Relaxed point defects in ZnWN2 (P63/mmc)

Each is one defect in a periodic cell, named by the atoms that it adds and removes. Nearby atoms may have rearranged, and its site needn't be the most stable one. Unless it was free, the lattice is the bulk crystal's, which may come from another functional.

One N vacancy (N47W24Zn24, charge -3), loosely relaxed in r2SCAN:
95
Lattice="8.7109 5.0293 0 0 10.0585 0 0 0 10.7675" pbc="T T T"
N 1.442 0.844 1.388
N 0.002 3.34 1.387
N 2.898 3.35 1.386
N 5.812 3.357 1.379
N 1.45 5.863 1.381
N 4.362 5.87 1.379
N 7.273 5.874 1.387
N 0.001 8.39 1.388
N 2.901 8.386 1.382
N 5.816 8.379 1.389
N 4.352 10.899 1.381
N 7.263 10.891 1.381
W 0.005 1.676 2.708
W 2.898 1.68 2.692
W 1.454 4.181 2.695
W 4.356 4.191 2.677
W 7.267 4.196 2.694
W 0.002 6.708 2.68
W 2.904 6.705 2.678
W 5.819 6.709 2.693
W 1.447 9.226 2.693
W 4.361 9.219 2.678
W 7.264 9.21 2.695
W 5.81 11.735 2.678
N 0.005 3.352 3.992
N 2.913 3.354 3.975
N 1.455 5.879 3.978
N 4.348 5.859 3.975
N 7.261 5.866 3.989
N 0.004 8.381 3.98
N 2.919 8.375 3.975
N 5.809 8.382 3.979
N 1.46 10.894 3.989
N 4.37 10.889 3.975
N 7.264 10.909 3.978
N 5.798 13.405 3.977
Zn 4.315 2.512 5.369
Zn 2.885 4.988 5.37
Zn 5.814 5.032 5.365
Zn 4.382 7.55 5.371
Zn 1.433 7.567 5.371
Zn 5.811 10.025 5.373
Zn 8.708 10.035 5.37
Zn 2.88 10.068 5.369
Zn 7.279 12.596 5.371
Zn 1.23 2.389 5.723
Zn 8.7 5.251 5.704
Zn 7.443 7.426 5.707
N 1.487 4.284 6.748
N 5.702 6.707 6.749
N 1.507 9.137 6.749
N 3.001 11.726 6.748
N 7.193 14.168 6.746
N 4.356 4.197 6.783
N 2.898 6.709 6.795
N 4.348 9.225 6.79
N 7.207 9.308 6.751
N 5.8 11.735 6.795
N 8.705 11.73 6.784
W 7.225 5.855 7.981
W 8.703 8.421 7.987
W 1.476 10.88 7.971
W 2.902 3.354 8.065
W 1.452 5.874 8.088
W 4.34 5.868 8.087
W 2.907 8.374 8.093
W 5.803 8.385 8.072
W 4.364 10.899 8.093
W 7.251 10.908 8.089
W 5.801 13.404 8.087
W 8.707 13.41 8.064
N -0.001 1.677 9.243
N 2.905 1.693 9.374
N 1.465 4.184 9.375
N 4.344 4.186 9.383
N 2.9 6.702 9.397
N 5.797 6.719 9.382
N 1.437 9.205 9.375
N 4.36 9.217 9.393
N 7.241 9.224 9.384
N 5.807 11.739 9.397
N 8.708 11.748 9.384
N 7.272 14.241 9.374
Zn 1.428 2.503 10.699
Zn 5.829 5.045 10.733
Zn 8.709 5.058 10.697
Zn 7.277 7.534 10.704
Zn 8.708 10.034 10.735
Zn 2.876 10.073 10.731
Zn 4.341 2.516 10.756
Zn 2.897 5.019 10.757
Zn 4.366 7.546 10.759
Zn 1.444 7.555 10.758
Zn 5.81 10.05 10.76
Zn 7.266 12.586 10.759

One W vacancy (N48W23Zn24, charge -4, atomic moments summing to 1.8 μB), loosely relaxed in r2SCAN:
95
Lattice="8.7109 5.0293 0 0 10.0585 0 0 0 10.7675" pbc="T T T"
Zn 2.856 5.006 0.007
Zn 4.4 7.521 0.012
Zn 1.451 7.595 0.012
Zn 5.847 10.034 0.012
Zn 4.311 12.546 0.01
Zn 7.259 12.627 0.009
Zn 1.342 2.457 0.232
Zn 8.703 5.156 0.226
Zn 7.366 7.48 0.215
N 7.09 5.781 1.319
N 8.696 8.562 1.323
N 1.588 10.81 1.332
N 2.902 3.353 1.385
N 1.456 5.905 1.39
N 4.308 5.859 1.397
N 2.939 8.349 1.39
N 5.829 8.37 1.398
N 4.393 10.881 1.389
N 7.241 10.946 1.397
N 5.777 13.384 1.394
N 8.709 13.428 1.397
W 1.446 4.199 2.691
W 4.33 4.177 2.69
W 7.223 4.197 2.69
W 2.897 6.703 2.69
W 5.792 6.656 2.689
W 1.499 9.24 2.691
W 4.384 9.202 2.69
W 7.301 9.258 2.689
W 2.902 11.718 2.691
W 5.799 11.733 2.69
W 8.71 11.766 2.69
N 2.901 3.352 3.995
N 1.459 5.904 3.99
N 4.312 5.857 3.982
N 2.943 8.346 3.99
N -0.001 8.398 3.983
N 5.831 8.369 3.979
N 4.397 10.878 3.991
N 7.245 10.943 3.982
N 5.779 13.381 3.986
N 7.092 5.78 4.06
N 8.696 8.56 4.055
N 1.59 10.807 4.051
Zn 1.339 2.453 5.148
Zn 8.702 5.151 5.16
Zn 7.365 7.477 5.163
Zn 2.856 5.003 5.372
Zn 5.787 5.018 5.402
Zn 4.399 7.52 5.368
Zn 1.452 7.592 5.368
Zn 5.848 10.032 5.367
Zn 2.912 10.051 5.391
Zn 8.709 10.073 5.399
Zn 4.311 12.543 5.369
Zn 7.258 12.625 5.37
N 2.902 1.691 6.782
N 1.462 4.187 6.784
N 4.361 4.199 6.768
N 2.901 6.707 6.771
N 5.801 6.723 6.782
N 8.708 6.71 6.782
N 1.439 9.215 6.782
N 4.345 9.227 6.769
N 7.242 9.222 6.782
N 5.806 11.74 6.77
N 8.708 11.728 6.767
N 7.27 14.244 6.782
W 1.444 0.844 8.074
W 2.898 3.352 8.073
W 5.812 3.355 8.073
W 1.453 5.865 8.074
W 4.355 5.876 8.073
W 7.261 5.872 8.073
W -0.001 8.388 8.073
W 2.895 8.382 8.073
W 5.808 8.383 8.073
W 8.708 8.38 8.074
W 4.352 10.906 8.073
W 7.251 10.896 8.073
N 2.903 1.691 9.366
N 1.465 4.185 9.364
N 4.363 4.197 9.378
N 2.902 6.707 9.376
N 5.802 6.722 9.364
N 8.708 6.709 9.365
N 1.44 9.213 9.366
N 4.345 9.227 9.379
N 7.243 9.22 9.364
N 5.807 11.739 9.376
N 8.709 11.728 9.38
N 7.272 14.242 9.364
Zn 5.788 5.019 10.744
Zn 8.708 10.077 10.749
Zn 2.911 10.053 10.756

One W vacancy (N48W23Zn24, charge -3, atomic moments summing to 0.9 μB), loosely relaxed in r2SCAN:
95
Lattice="8.7109 5.0293 0 0 10.0585 0 0 0 10.7675" pbc="T T T"
Zn 4.311 2.489 0.005
Zn 2.859 5.007 0.004
Zn 4.4 7.521 0.005
Zn 1.45 7.596 0.007
Zn 5.847 10.034 0.006
Zn 7.259 12.625 0.004
Zn 1.35 2.459 0.209
Zn 8.704 5.147 0.204
Zn 7.362 7.483 0.203
N 7.101 5.781 1.329
N 8.704 8.547 1.341
N 1.584 10.812 1.34
N 2.886 3.345 1.397
N 1.46 5.911 1.4
N 4.313 5.855 1.401
N 2.945 8.35 1.392
N 5.837 8.366 1.397
N 4.397 10.878 1.394
N 7.248 10.947 1.396
N 5.775 13.381 1.401
N 8.708 13.443 1.404
W 1.418 4.218 2.691
W 4.324 4.173 2.691
W 7.204 4.208 2.69
W 2.906 6.705 2.69
W 5.798 6.661 2.69
W 1.517 9.245 2.689
W 4.393 9.198 2.689
W 7.3 9.258 2.69
W 2.902 11.695 2.69
W 5.806 11.728 2.69
W 8.709 11.774 2.69
N 2.886 3.343 3.984
N 1.462 5.912 3.981
N 4.316 5.854 3.979
N 2.948 8.348 3.987
N 5.837 8.366 3.979
N 8.703 8.548 4.041
N 1.583 10.811 4.036
N 4.399 10.876 3.984
N 7.25 10.945 3.983
N 5.776 13.378 3.98
N 8.71 13.444 3.976
N 7.1 5.78 4.053
Zn 1.344 2.455 5.167
Zn 8.701 5.143 5.18
Zn 7.358 7.482 5.177
Zn 2.858 5.003 5.374
Zn 5.789 5.019 5.404
Zn 4.399 7.521 5.375
Zn 1.451 7.593 5.373
Zn 5.846 10.033 5.374
Zn 2.91 10.052 5.392
Zn 8.71 10.07 5.398
Zn 4.31 12.545 5.374
Zn 7.258 12.623 5.375
N 2.9 1.687 6.783
N 1.46 4.189 6.782
N 4.356 4.197 6.767
N 2.898 6.708 6.77
N 5.8 6.721 6.782
N 8.706 6.711 6.779
N 1.441 9.217 6.783
N 4.347 9.226 6.771
N 7.244 9.222 6.782
N 5.802 11.74 6.77
N 8.708 11.73 6.766
N 7.266 14.244 6.783
W 1.444 0.843 8.075
W 2.896 3.352 8.073
W 5.808 3.354 8.073
W 1.451 5.866 8.074
W 4.353 5.876 8.073
W 7.258 5.872 8.073
W 2.896 8.384 8.074
W 5.809 8.383 8.074
W 8.708 8.383 8.073
W 4.351 10.904 8.074
W 7.251 10.896 8.073
W 8.709 13.417 8.073
N 2.901 1.689 9.366
N 1.462 4.189 9.366
N 4.357 4.195 9.378
N 2.899 6.707 9.377
N 5.8 6.719 9.362
N 8.707 6.71 9.369
N 1.44 9.216 9.366
N 4.347 9.225 9.379
N 7.246 9.222 9.364
N 5.804 11.74 9.376
N 8.71 11.73 9.38
N 7.266 14.242 9.363
Zn 5.792 5.021 10.743
Zn 2.912 10.053 10.753
Zn 8.709 10.07 10.752

One interstitial N atom (N49W24Zn24, charge +1), loosely relaxed in r2SCAN:
97
Lattice="8.7109 5.0293 0 0 10.0585 0 0 0 10.7675" pbc="T T T"
Zn 2.904 5.015 0.015
Zn 5.805 5.018 0.022
Zn 1.445 7.533 0.013
Zn 4.352 7.539 0.025
Zn 2.905 10.047 0.024
Zn 5.808 10.046 0.018
Zn 4.361 12.57 0.025
Zn 7.266 12.563 0.012
N 2.904 3.343 1.388
N 1.45 5.852 1.386
N 4.354 5.852 1.395
N 7.261 5.851 1.383
N 2.905 8.365 1.394
N 5.799 8.37 1.393
N 8.707 8.364 1.383
N 1.444 10.88 1.38
N 4.35 10.879 1.394
N 7.255 10.879 1.388
N 5.801 13.394 1.392
N 8.707 13.386 1.388
W 0 1.652 2.685
W 1.452 4.185 2.672
W 4.361 4.179 2.69
W 2.902 6.69 2.692
W 5.8 6.683 2.68
W 1.452 9.195 2.679
W 4.346 9.208 2.693
W 7.255 9.214 2.673
W 2.907 11.715 2.678
W 5.804 11.718 2.691
W 8.709 11.712 2.687
W 7.254 14.225 2.678
N -0.001 3.352 3.967
N 2.929 3.35 3.969
N 1.453 5.845 3.986
N 7.262 5.819 3.973
N 4.357 5.853 3.993
N -0.001 8.345 3.977
N 2.897 8.366 3.995
N 5.78 8.379 3.973
N 1.448 10.851 3.971
N 4.349 10.884 3.994
N 7.256 10.874 3.987
N 5.809 13.395 3.994
Zn 1.578 2.623 5.176
Zn 7.137 7.661 5.182
Zn 8.706 14.947 5.294
Zn 0.002 5.01 5.392
Zn 2.938 5.067 5.402
Zn 5.828 5.073 5.398
Zn 1.461 7.506 5.386
Zn 4.319 7.565 5.404
Zn 2.88 10.099 5.402
Zn 5.768 10.098 5.401
Zn 7.248 12.531 5.385
Zn 4.394 12.594 5.406
N 0.667 1.798 6.642
N 8.051 6.824 6.64
N 4.348 4.191 6.806
N 7.244 4.186 6.79
N 1.471 4.273 6.794
N 2.894 6.71 6.81
N 5.689 6.683 6.844
N 1.472 9.217 6.794
N 4.359 9.224 6.803
N 7.234 9.298 6.795
N 3.025 11.711 6.845
N 5.819 11.74 6.809
N 8.71 11.756 6.787
W 0 3.405 8.034
W 2.925 3.362 8.094
W 7.166 5.821 8.11
W 1.45 5.882 8.097
W 4.326 5.866 8.12
W 0.002 8.395 8.084
W 2.908 8.372 8.101
W 5.78 8.397 8.095
W 1.547 10.852 8.116
W 4.39 10.899 8.121
W 7.262 10.91 8.096
W 5.809 13.405 8.101
N 0.002 1.691 9.304
N 2.934 1.696 9.415
N 1.443 4.179 9.371
N 4.356 4.185 9.401
N 0.002 6.717 9.385
N 2.886 6.701 9.408
N 5.789 6.722 9.41
N 1.457 9.202 9.405
N 4.363 9.212 9.403
N 7.267 9.206 9.371
N 5.828 11.737 9.409
N 7.26 14.233 9.402
Zn 1.436 2.509 10.765
Zn 0.002 5.027 10.765
Zn 7.278 7.536 10.765
Zn 0 10.052 10.762

One interstitial N atom (N49W24Zn24, charge -1), loosely relaxed in r2SCAN:
97
Lattice="8.7109 5.0293 0 0 10.0585 0 0 0 10.7675" pbc="T T T"
Zn 2.912 4.895 0.008
Zn 5.864 5.05 0.016
Zn 1.466 7.487 0.014
Zn 4.358 7.489 0.013
Zn 7.219 7.579 0.013
Zn 0.122 10.124 0.009
Zn 5.698 10.126 0.008
Zn 8.666 10.082 0.013
Zn 7.309 12.604 0.015
Zn 1.316 2.597 0.112
Zn 2.914 9.896 0.107
Zn 4.501 12.652 0.1
N 5.795 3.352 1.429
N 1.44 5.854 1.408
N 4.349 5.855 1.407
N 7.263 5.879 1.408
N 0.006 8.387 1.409
N 2.894 8.388 1.429
N 5.786 8.388 1.408
N 8.708 8.379 1.428
N 7.24 10.906 1.408
N 1.394 0.811 1.536
N 2.894 3.414 1.536
N 4.402 10.865 1.538
W 4.347 4.204 2.749
W 7.257 4.195 2.705
W 2.896 6.702 2.706
W 5.801 6.705 2.706
W 7.252 9.221 2.706
W 8.706 11.733 2.706
W 2.9 1.676 2.752
W 1.446 4.207 2.751
W 8.694 6.695 2.751
W 1.433 9.217 2.75
W 4.362 9.215 2.751
W 5.81 11.726 2.75
N 5.819 3.363 4.023
N 1.445 5.888 4.018
N 4.349 5.888 4.016
N 7.234 5.858 4.017
N 2.898 8.361 4.024
N 5.821 8.37 4.017
N 8.688 8.391 4.022
N 7.272 10.885 4.017
N 8.686 13.4 4.016
N 1.429 0.828 4.055
N 2.898 3.374 4.054
N 4.37 10.885 4.057
Zn 1.432 2.523 5.37
Zn 4.371 2.525 5.369
Zn 2.901 5.047 5.398
Zn 5.823 5.036 5.399
Zn 8.691 5.018 5.397
Zn 1.452 7.523 5.399
Zn 4.352 7.522 5.399
Zn 7.24 7.555 5.4
Zn 2.9 10.038 5.371
Zn 5.822 10.048 5.397
Zn 8.69 10.066 5.399
Zn 7.274 12.583 5.398
N 2.904 1.676 6.648
N 1.412 4.233 6.739
N 4.396 4.234 6.739
N 8.654 6.718 6.738
N 1.434 9.163 6.739
N 4.373 9.162 6.739
N 5.866 11.749 6.738
N 0.002 6.704 6.8
N 2.905 6.7 6.795
N 5.809 6.704 6.799
N 7.255 9.223 6.793
N 7.264 14.251 6.795
W 2.905 3.388 7.955
W 1.421 10.878 7.955
W 4.389 10.878 7.953
W 0.002 3.35 8.069
W 1.45 5.87 8.086
W 4.36 5.869 8.087
W 7.256 5.868 8.086
W 0 8.375 8.087
W 2.904 8.384 8.069
W 5.809 8.377 8.085
W 7.263 10.898 8.085
W 5.807 13.409 8.07
N 2.906 11.733 9.012
N 0.036 1.659 9.336
N 1.484 4.167 9.336
N 4.326 4.168 9.337
N 1.455 9.257 9.336
N 4.356 9.257 9.336
N 5.775 11.716 9.337
N 0.001 6.703 9.404
N 2.906 6.716 9.395
N 5.81 6.705 9.404
N 7.272 9.213 9.393
N 7.251 14.242 9.395
N 2.903 1.676 10.356

One interstitial N atom (N49W24Zn24, charge -3), loosely relaxed in r2SCAN:
97
Lattice="8.7109 5.0293 0 0 10.0585 0 0 0 10.7675" pbc="T T T"
Zn 5.83 5.039 0.038
Zn 1.446 7.507 0.04
Zn 4.353 7.499 0.035
Zn 7.214 7.562 0.04
Zn 8.664 10.085 0.037
Zn 7.283 12.59 0.035
N 2.87 1.678 0.417
N 0.006 3.347 1.423
N 5.788 3.344 1.416
N 1.425 5.893 1.425
N 4.37 5.899 1.421
N 7.218 5.873 1.425
N 2.899 8.396 1.418
N 5.818 8.358 1.426
N 7.284 10.893 1.426
N 8.688 13.376 1.421
N 1.186 0.686 1.544
N 2.901 3.647 1.539
N 4.601 10.754 1.523
W 2.888 1.679 2.487
W 1.439 4.238 2.748
W 4.364 4.234 2.74
W 7.242 4.184 2.722
W 2.897 6.718 2.723
W 5.801 6.707 2.742
W 8.658 6.69 2.749
W 1.415 9.186 2.743
W 4.387 9.188 2.739
W 7.269 9.211 2.732
W 5.85 11.721 2.738
W 8.704 11.735 2.742
N 2.903 3.325 3.974
N 2.904 8.365 4.039
N 8.696 8.389 4.039
N 1.473 10.907 3.975
N 4.33 10.909 3.976
N 5.818 13.416 4.038
N 7.238 5.849 4.051
N 1.453 5.889 4.051
N 4.343 5.883 4.05
N 5.823 8.375 4.055
N 7.27 10.881 4.056
N 8.688 13.408 4.05
Zn 1.47 2.504 5.305
Zn 2.906 10.075 5.303
Zn 4.342 12.562 5.301
Zn 2.906 5.028 5.385
Zn 5.816 5.023 5.399
Zn 1.462 7.538 5.399
Zn 4.352 7.537 5.399
Zn 7.256 7.553 5.4
Zn 0 10.056 5.386
Zn 5.805 10.06 5.383
Zn 8.701 10.057 5.401
Zn 7.261 12.579 5.398
N 2.909 11.735 6.615
N 1.437 4.218 6.739
N 4.378 4.218 6.744
N 8.682 6.709 6.738
N 1.442 9.193 6.743
N 4.367 9.191 6.741
N 5.842 11.744 6.741
N 0.006 6.708 6.788
N 2.908 6.706 6.79
N 5.811 6.704 6.788
N 7.259 9.223 6.781
N 7.263 14.25 6.79
W 1.466 0.846 7.977
W 2.907 3.339 7.976
W 4.351 10.903 7.971
W 0.003 3.353 8.054
W 5.809 3.353 8.061
W 1.457 5.872 8.079
W 4.358 5.872 8.08
W 7.26 5.864 8.079
W 2.906 8.383 8.059
W 5.813 8.382 8.076
W 7.265 10.894 8.077
W 8.71 13.412 8.08
N 2.912 11.733 9.023
N 0.019 1.672 9.341
N 1.468 4.179 9.341
N 4.349 4.18 9.346
N 1.459 9.236 9.344
N 4.357 9.236 9.341
N 5.799 11.73 9.342
N 0.006 6.703 9.391
N 2.908 6.71 9.386
N 5.815 6.707 9.391
N 7.272 9.216 9.378
N 7.26 14.248 9.387
Zn 1.296 2.606 10.723
Zn 2.912 9.905 10.719
Zn 4.473 12.627 10.717
Zn 0.082 0.05 10.751
Zn 2.898 4.932 10.752
Zn 5.736 10.094 10.751

One interstitial Zn atom (N48W24Zn25, charge +2), loosely relaxed in r2SCAN:
97
Lattice="8.7109 5.0293 0 0 10.0585 0 0 0 10.7675" pbc="T T T"
Zn 0.13 0.074 0.023
Zn 2.901 4.877 0.024
Zn 5.999 5.149 0.023
Zn 1.442 7.316 0.022
Zn 4.364 7.31 0.021
Zn 7.052 7.649 0.023
Zn 5.675 10.133 0.024
Zn 8.513 10.184 0.022
Zn 7.461 12.68 0.022
Zn 2.894 1.677 0.319
N 1.441 5.834 1.414
N 4.353 5.834 1.415
N 7.28 5.891 1.415
N 0.026 8.397 1.415
N 5.769 8.397 1.414
N 7.225 10.918 1.414
N 1.448 0.843 1.469
N 2.896 3.349 1.469
N 5.816 3.364 1.466
N 2.896 8.365 1.467
N 8.689 8.393 1.468
N 4.342 10.901 1.466
W 1.44 4.193 2.734
W 4.357 4.193 2.733
W 7.268 4.2 2.721
W 2.9 6.689 2.721
W 5.801 6.706 2.72
W 8.703 6.712 2.735
W 1.45 9.216 2.734
W 4.348 9.214 2.733
W 7.24 9.231 2.721
W 5.806 11.741 2.733
W 8.705 11.734 2.719
W 2.898 1.677 2.817
N 1.429 0.827 4.046
N 2.9 3.375 4.046
N 5.815 3.36 4.019
N 1.444 5.873 4.01
N 4.354 5.872 4.011
N 7.249 5.868 4.01
N 2.899 8.367 4.019
N 5.805 8.377 4.01
N 8.694 8.39 4.022
N 4.37 10.886 4.044
N 7.259 10.898 4.011
N 8.704 13.406 4.01
Zn 1.437 2.522 5.397
Zn 4.368 2.522 5.397
Zn 2.902 5.04 5.393
Zn 5.809 5.036 5.389
Zn 8.699 5.023 5.392
Zn 1.446 7.536 5.389
Zn 4.359 7.535 5.389
Zn 7.249 7.542 5.389
Zn 2.902 10.042 5.397
Zn 5.816 10.052 5.393
Zn 8.706 10.067 5.389
Zn 7.266 12.572 5.389
N 2.905 11.734 6.72
N 1.442 4.213 6.752
N 4.369 4.213 6.754
N 0.002 6.705 6.784
N 2.906 6.701 6.774
N 5.81 6.705 6.784
N 8.687 6.703 6.753
N 1.439 9.197 6.753
N 4.371 9.198 6.752
N 7.258 9.221 6.774
N 5.834 11.733 6.753
N 7.264 14.25 6.774
W 0.002 3.353 8.034
W 2.906 3.358 8.018
W 2.906 8.378 8.035
W 1.447 10.891 8.017
W 4.365 10.89 8.018
W 5.814 13.412 8.036
W 1.457 5.871 8.067
W 4.356 5.871 8.067
W 7.259 5.859 8.067
W 5.815 8.381 8.066
W 7.264 10.891 8.067
W 8.707 13.41 8.067
N 2.909 11.731 9.228
N 0.016 1.637 9.328
N 1.494 4.197 9.329
N 4.323 4.198 9.33
N 1.43 9.245 9.33
N 4.387 9.245 9.329
N 5.802 11.696 9.33
N 0.004 6.704 9.372
N 2.907 6.73 9.373
N 5.812 6.704 9.371
N 7.288 9.203 9.373
N 7.241 14.235 9.375
Zn 0.875 2.847 10.625
Zn 2.909 9.401 10.625
Zn 4.921 12.896 10.625

One interstitial Zn atom (N48W24Zn25, charge +1, atomic moments summing to 0.9 μB), loosely relaxed in r2SCAN:
97
Lattice="8.7109 5.0293 0 0 10.0585 0 0 0 10.7675" pbc="T T T"
Zn 0.142 0.082 0.023
Zn 2.901 4.862 0.023
Zn 5.998 5.146 0.022
Zn 1.444 7.317 0.021
Zn 4.362 7.314 0.02
Zn 7.056 7.651 0.023
Zn 5.662 10.141 0.023
Zn 8.514 10.179 0.022
Zn 7.457 12.679 0.021
Zn 2.899 1.675 0.319
N 1.446 5.832 1.415
N 4.351 5.833 1.416
N 7.285 5.889 1.415
N 0.027 8.401 1.414
N 5.77 8.398 1.414
N 7.225 10.919 1.415
N 1.449 0.842 1.484
N 2.897 3.35 1.482
N 5.816 3.363 1.465
N 2.898 8.368 1.465
N 8.695 8.39 1.47
N 4.349 10.898 1.484
W 1.442 4.188 2.741
W 4.355 4.187 2.739
W 7.27 4.201 2.723
W 2.897 6.69 2.723
W 5.805 6.709 2.718
W 8.707 6.714 2.741
W 1.452 9.219 2.74
W 4.35 9.219 2.739
W 7.238 9.23 2.72
W 5.803 11.739 2.739
W 8.708 11.735 2.718
W 2.899 1.678 2.824
N 5.818 3.361 4.024
N 1.445 5.874 4.013
N 4.357 5.873 4.011
N 7.248 5.867 4.014
N 2.901 8.367 4.024
N 5.805 8.377 4.014
N 8.69 8.393 4.028
N 7.262 10.899 4.013
N 8.705 13.405 4.012
N 1.426 0.827 4.057
N 2.899 3.378 4.057
N 4.372 10.886 4.058
Zn 1.434 2.523 5.397
Zn 2.902 5.04 5.395
Zn 5.809 5.038 5.389
Zn 8.699 5.023 5.395
Zn 1.444 7.536 5.388
Zn 4.361 7.536 5.389
Zn 7.248 7.543 5.389
Zn 2.904 10.041 5.396
Zn 5.817 10.052 5.393
Zn 8.705 10.067 5.389
Zn 4.371 12.581 5.397
Zn 7.267 12.57 5.389
N 1.44 4.213 6.749
N 4.371 4.214 6.749
N 8.685 6.704 6.748
N 1.439 9.194 6.748
N 4.372 9.195 6.75
N 2.907 11.732 6.698
N 5.837 11.732 6.749
N 7.26 4.191 6.772
N 0.001 6.704 6.781
N 2.904 6.702 6.771
N 5.808 6.705 6.781
N 7.26 9.219 6.766
W 2.907 3.351 8.01
W 2.907 8.378 8.034
W 8.709 8.382 8.034
W 1.452 10.895 8.009
W 4.358 10.897 8.011
W 5.809 13.407 8.035
W 1.457 5.87 8.064
W 4.352 5.872 8.063
W 7.259 5.862 8.064
W 5.819 8.383 8.065
W 7.262 10.885 8.065
W 8.705 13.41 8.063
N 2.901 1.676 9.2
N 0.013 1.639 9.327
N 1.49 4.197 9.327
N 4.325 4.2 9.328
N 1.428 9.242 9.328
N 4.384 9.243 9.326
N 5.802 11.698 9.327
N 0.002 6.704 9.372
N 2.906 6.73 9.372
N 5.809 6.704 9.372
N 7.283 9.206 9.373
N 7.238 14.234 9.371
Zn 0.887 2.839 10.625
Zn 2.909 9.417 10.624
Zn 4.907 12.887 10.626

One interstitial W atom (N48W25Zn24, charge +2), loosely relaxed in r2SCAN:
97
Lattice="8.7109 5.0293 0 0 10.0585 0 0 0 10.7675" pbc="T T T"
Zn 5.576 4.767 0
Zn 6.096 9.88 0.023
W 2.253 2.05 0.127
Zn 0.101 5.684 0.142
Zn 6.715 7.114 0.149
Zn 3.355 9.888 0.073
Zn 4.729 12.25 0.076
N 4.436 5.844 1.412
N 0.059 8.323 1.412
N 2.978 8.365 1.427
N 5.858 13.353 1.428
N 2.923 3.342 1.518
N 1.549 5.797 1.451
N 7.368 5.817 1.454
N 5.878 8.376 1.472
N 7.299 10.836 1.469
N 1.47 10.883 1.518
N 0.027 3.336 1.581
N 4.491 10.815 1.559
W 4.407 4.162 2.722
W 0.064 6.677 2.745
W 2.963 6.676 2.713
W 5.862 6.663 2.748
W 1.5 9.187 2.722
W 7.314 14.208 2.714
W 0.041 1.639 2.785
W 1.503 4.172 2.784
W 4.433 9.172 2.768
W 7.31 9.188 2.789
W 2.975 11.692 2.795
W 5.885 11.691 2.767
N 4.402 5.833 4.003
N 7.294 5.802 4.028
N 1.523 5.866 4.028
N 2.944 8.342 4.009
N 0.052 8.354 4.002
N 5.861 13.393 4.01
N 0.054 3.32 4.079
N 2.983 3.333 4.051
N 5.847 8.321 4.053
N 1.507 10.834 4.05
N 4.431 10.851 4.061
N 7.331 10.89 4.051
Zn 1.476 2.5 5.392
Zn 0.024 5.041 5.39
Zn 2.928 5.03 5.393
Zn 5.823 5.01 5.39
Zn 1.476 7.54 5.389
Zn 4.36 7.521 5.397
Zn 7.26 7.516 5.39
Zn 0.012 10.036 5.393
Zn 2.919 10.032 5.401
Zn 5.834 10.042 5.398
Zn 4.386 12.572 5.401
Zn 7.282 12.578 5.395
N 2.884 1.69 6.711
N 1.442 4.228 6.725
N 5.778 6.701 6.749
N 8.676 6.697 6.724
N 4.332 9.207 6.74
N 7.233 9.239 6.721
N 5.811 11.765 6.74
N 4.342 4.217 6.759
N 7.23 4.197 6.764
N 2.883 6.731 6.764
N 1.424 9.221 6.76
N 8.702 11.766 6.751
W 1.422 0.845 8.012
W 2.884 3.378 8.013
W 1.428 5.893 8.036
W 4.32 5.88 8.045
W 7.227 5.877 8.035
W 5.791 8.386 8.027
W 8.686 8.397 7.96
W 4.368 10.893 7.989
W 7.251 10.913 8.029
W 8.685 13.438 8.047
W 5.78 3.365 8.054
W 2.881 8.401 8.055
N 2.93 11.722 9.151
N 1.405 4.22 9.299
N 4.295 4.223 9.333
N 5.766 6.728 9.304
N 8.664 6.728 9.295
N 4.38 9.229 9.309
N 7.256 9.225 9.285
N 1.4 9.26 9.336
N 5.815 11.716 9.31
N 8.676 11.764 9.311
N 7.22 4.234 9.367
N 2.849 6.719 9.365
Zn 0.034 3.316 10.492
Zn 0.01 0.135 10.711
Zn 2.791 4.94 10.712
Zn 4.195 7.35 10.739
Zn 7.346 12.79 10.735
Zn 1.549 7.862 10.764
